Relaxed structures from a DFT study of the reaction PH3(g) → PH2* + H* (dissociative adsorption) at the two atoms of one dimer (bare Si and bare Si) on otherwise Cl-covered Si(001)-2×1

They can include metastable forms and reference structures, such as a clean host or a free molecule. Learned potentials proposed many of the starting structures, and made any amorphous part.

A slab (Cl14H35PSi112), relaxed in r2SCAN+rVV10 with the first 64 atoms held:
162
Lattice="15.3748 0 0 0 15.3748 0 0 0 25" pbc="T T F"
H 1.922 0.789 6
H 5.766 0.789 6
H 9.609 0.789 6
H 13.453 0.789 6
H 1.922 3.055 6
H 5.766 3.055 6
H 9.609 3.055 6
H 13.453 3.055 6
H 1.922 4.633 6
H 5.766 4.633 6
H 9.609 4.633 6
H 13.453 4.633 6
H 1.922 6.899 6
H 5.766 6.899 6
H 9.609 6.899 6
H 13.453 6.899 6
H 1.922 8.476 6
H 5.766 8.476 6
H 9.609 8.476 6
H 13.453 8.476 6
H 1.922 10.742 6
H 5.766 10.742 6
H 9.609 10.742 6
H 13.453 10.742 6
H 1.922 12.32 6
H 5.766 12.32 6
H 9.609 12.32 6
H 13.453 12.32 6
H 1.922 14.586 6
H 5.766 14.586 6
H 9.609 14.586 6
H 13.453 14.586 6
Si 1.922 1.922 6.968
Si 5.766 1.922 6.968
Si 9.609 1.922 6.968
Si 13.453 1.922 6.968
Si 1.922 5.766 6.968
Si 5.766 5.766 6.968
Si 9.609 5.766 6.968
Si 13.453 5.766 6.968
Si 1.922 9.609 6.968
Si 5.766 9.609 6.968
Si 9.609 9.609 6.968
Si 13.453 9.609 6.968
Si 1.922 13.453 6.968
Si 5.766 13.453 6.968
Si 9.609 13.453 6.968
Si 13.453 13.453 6.968
Si 0 1.922 8.327
Si 3.844 1.922 8.327
Si 7.687 1.922 8.327
Si 11.531 1.922 8.327
Si 0 5.766 8.327
Si 3.844 5.766 8.327
Si 7.687 5.766 8.327
Si 11.531 5.766 8.327
Si 0 9.609 8.327
Si 3.844 9.609 8.327
Si 7.687 9.609 8.327
Si 11.531 9.609 8.327
Si 0 13.453 8.327
Si 3.844 13.453 8.327
Si 7.687 13.453 8.327
Si 11.531 13.453 8.327
Si 3.876 0 9.684
Si 7.661 0 9.685
Si 11.562 0 9.684
Si 15.344 0 9.684
Si 3.875 3.844 9.685
Si 7.658 3.842 9.681
Si 11.562 3.842 9.683
Si 15.338 3.845 9.687
Si 3.874 7.687 9.683
Si 7.664 7.687 9.683
Si 11.564 7.687 9.684
Si 15.339 7.687 9.684
Si 3.875 11.53 9.685
Si 7.658 11.533 9.681
Si 11.563 11.533 9.682
Si 15.338 11.53 9.687
Si 1.922 0 10.963
Si 9.613 0 10.969
Si 1.92 3.844 10.962
Si 9.609 3.84 10.958
Si 1.92 7.687 10.96
Si 9.613 7.687 10.966
Si 1.92 11.531 10.962
Si 9.609 11.534 10.958
Si 5.768 0 11.119
Si 13.453 0 11.119
Si 5.77 3.845 11.12
Si 13.446 3.853 11.127
Si 5.769 7.687 11.112
Si 13.453 7.687 11.124
Si 5.77 11.529 11.12
Si 13.446 11.522 11.127
Si 1.922 1.922 12.285
Si 9.617 1.924 12.287
Si 1.916 5.766 12.284
Si 9.645 5.757 12.279
Si 1.916 9.608 12.284
Si 9.646 9.617 12.278
Si 9.617 13.45 12.287
Si 1.922 13.453 12.285
Si 5.769 1.923 12.516
Si 13.451 1.923 12.514
Si 5.774 5.773 12.515
Si 13.42 5.772 12.531
Si 5.774 9.602 12.515
Si 13.42 9.602 12.531
Si 5.769 13.452 12.516
Si 13.451 13.451 12.513
Si 7.804 5.764 13.747
Si 7.805 9.612 13.745
Si 0.091 1.922 13.765
Si 3.753 1.921 13.765
Si 7.785 1.921 13.767
Si 11.443 1.932 13.775
Si 0.079 5.765 13.758
Si 3.752 5.764 13.76
Si 11.416 5.869 13.808
Si 11.416 9.506 13.808
Si 0.079 9.609 13.758
Si 3.753 9.611 13.761
Si 11.443 13.443 13.775
Si 0.091 13.453 13.765
Si 3.752 13.454 13.765
Si 7.784 13.455 13.767
Si 8.653 7.688 14.829
Si 0.712 0 14.977
Si 3.13 0 14.978
Si 8.41 0 14.98
Si 10.829 0 14.98
Si 0.708 3.847 14.974
Si 3.127 3.844 14.973
Si 8.43 3.848 14.953
Si 10.849 3.885 14.957
Si 0.697 7.687 14.97
Si 3.115 7.687 14.958
Si 0.708 11.527 14.974
Si 3.127 11.531 14.973
Si 8.43 11.526 14.951
Si 10.849 11.489 14.957
Si 11.017 7.687 15.306
Cl 0.011 -0.001 16.915
Cl 3.835 0.001 16.915
Cl 11.524 0 16.92
Cl 0.012 3.844 16.914
Cl 3.836 3.853 16.913
Cl 7.692 3.892 16.9
Cl 11.5 3.884 16.921
Cl 3.811 7.688 16.921
Cl 15.369 7.687 16.909
Cl 0.012 11.53 16.914
Cl 3.833 11.525 16.914
Cl 7.689 11.474 16.897
Cl 11.499 11.49 16.921
Cl 7.704 15.373 16.919
P 7.869 7.692 16.986
H 6.48 7.715 17.227
H 8.313 6.577 17.715
H 8.351 8.785 17.724

A slab (Cl14H35PSi112), relaxed in r2SCAN+rVV10 with the first 64 atoms held:
162
Lattice="15.3748 0 0 0 15.3748 0 0 0 25" pbc="T T F"
H 1.922 0.789 6
H 5.766 0.789 6
H 9.609 0.789 6
H 13.453 0.789 6
H 1.922 3.055 6
H 5.766 3.055 6
H 9.609 3.055 6
H 13.453 3.055 6
H 1.922 4.633 6
H 5.766 4.633 6
H 9.609 4.633 6
H 13.453 4.633 6
H 1.922 6.899 6
H 5.766 6.899 6
H 9.609 6.899 6
H 13.453 6.899 6
H 1.922 8.476 6
H 5.766 8.476 6
H 9.609 8.476 6
H 13.453 8.476 6
H 1.922 10.742 6
H 5.766 10.742 6
H 9.609 10.742 6
H 13.453 10.742 6
H 1.922 12.32 6
H 5.766 12.32 6
H 9.609 12.32 6
H 13.453 12.32 6
H 1.922 14.586 6
H 5.766 14.586 6
H 9.609 14.586 6
H 13.453 14.586 6
Si 1.922 1.922 6.968
Si 5.766 1.922 6.968
Si 9.609 1.922 6.968
Si 13.453 1.922 6.968
Si 1.922 5.766 6.968
Si 5.766 5.766 6.968
Si 9.609 5.766 6.968
Si 13.453 5.766 6.968
Si 1.922 9.609 6.968
Si 5.766 9.609 6.968
Si 9.609 9.609 6.968
Si 13.453 9.609 6.968
Si 1.922 13.453 6.968
Si 5.766 13.453 6.968
Si 9.609 13.453 6.968
Si 13.453 13.453 6.968
Si 0 1.922 8.327
Si 3.844 1.922 8.327
Si 7.687 1.922 8.327
Si 11.531 1.922 8.327
Si 0 5.766 8.327
Si 3.844 5.766 8.327
Si 7.687 5.766 8.327
Si 11.531 5.766 8.327
Si 0 9.609 8.327
Si 3.844 9.609 8.327
Si 7.687 9.609 8.327
Si 11.531 9.609 8.327
Si 0 13.453 8.327
Si 3.844 13.453 8.327
Si 7.687 13.453 8.327
Si 11.531 13.453 8.327
Si 3.876 0 9.684
Si 7.661 0 9.685
Si 11.562 0 9.684
Si 15.344 0 9.684
Si 3.875 3.844 9.685
Si 7.658 3.842 9.681
Si 11.563 3.842 9.682
Si 15.338 3.845 9.687
Si 3.873 7.687 9.683
Si 7.664 7.687 9.683
Si 11.564 7.687 9.684
Si 15.339 7.687 9.684
Si 3.875 11.53 9.686
Si 7.658 11.533 9.681
Si 11.562 11.533 9.683
Si 15.338 11.53 9.687
Si 1.922 0 10.963
Si 9.613 0 10.969
Si 1.92 3.844 10.962
Si 9.609 3.841 10.958
Si 1.919 7.687 10.96
Si 9.613 7.688 10.966
Si 1.92 11.531 10.962
Si 9.609 11.534 10.958
Si 5.768 0 11.119
Si 13.453 0 11.119
Si 5.769 3.845 11.119
Si 13.446 3.853 11.127
Si 5.769 7.687 11.112
Si 13.453 7.687 11.124
Si 5.77 11.529 11.12
Si 13.447 11.522 11.127
Si 1.922 1.922 12.285
Si 9.617 1.925 12.288
Si 1.916 5.766 12.284
Si 9.645 5.758 12.277
Si 1.916 9.608 12.284
Si 9.644 9.618 12.279
Si 1.922 13.452 12.285
Si 9.617 13.451 12.287
Si 5.768 1.923 12.516
Si 13.451 1.924 12.514
Si 5.773 5.773 12.514
Si 13.42 5.773 12.531
Si 5.774 9.601 12.516
Si 13.421 9.603 12.53
Si 5.769 13.452 12.516
Si 13.451 13.451 12.513
Si 7.804 5.761 13.744
Si 7.804 9.61 13.748
Si 0.091 1.922 13.765
Si 3.752 1.921 13.766
Si 7.784 1.919 13.767
Si 11.443 1.932 13.776
Si 0.079 5.766 13.758
Si 3.752 5.764 13.761
Si 11.416 5.869 13.808
Si 11.417 9.508 13.807
Si 0.079 9.609 13.759
Si 3.752 9.611 13.76
Si 11.444 13.443 13.775
Si 0.091 13.453 13.765
Si 3.753 13.454 13.765
Si 7.785 13.453 13.767
Si 8.651 7.684 14.828
Si 0.711 0 14.978
Si 3.13 0 14.979
Si 8.41 -0.001 14.98
Si 10.829 0 14.98
Si 0.708 3.848 14.974
Si 3.127 3.844 14.974
Si 8.43 3.848 14.951
Si 10.849 3.886 14.957
Si 0.698 7.687 14.971
Si 3.116 7.687 14.959
Si 0.708 11.527 14.974
Si 3.127 11.53 14.973
Si 8.431 11.526 14.953
Si 10.85 11.49 14.957
Si 11.017 7.689 15.303
Cl 0.012 0 16.916
Cl 3.835 0 16.916
Cl 7.704 0.001 16.919
Cl 11.524 0.001 16.92
Cl 0.012 3.844 16.914
Cl 3.834 3.852 16.914
Cl 7.689 3.902 16.897
Cl 11.498 3.887 16.922
Cl 3.816 7.688 16.92
Cl 15.371 7.687 16.91
Cl 0.012 11.53 16.914
Cl 3.837 11.523 16.912
Cl 7.693 11.48 16.9
Cl 11.501 11.491 16.921
P 7.888 7.675 16.993
H 6.503 7.634 17.256
H 8.398 6.591 17.723
H 8.327 8.797 17.714
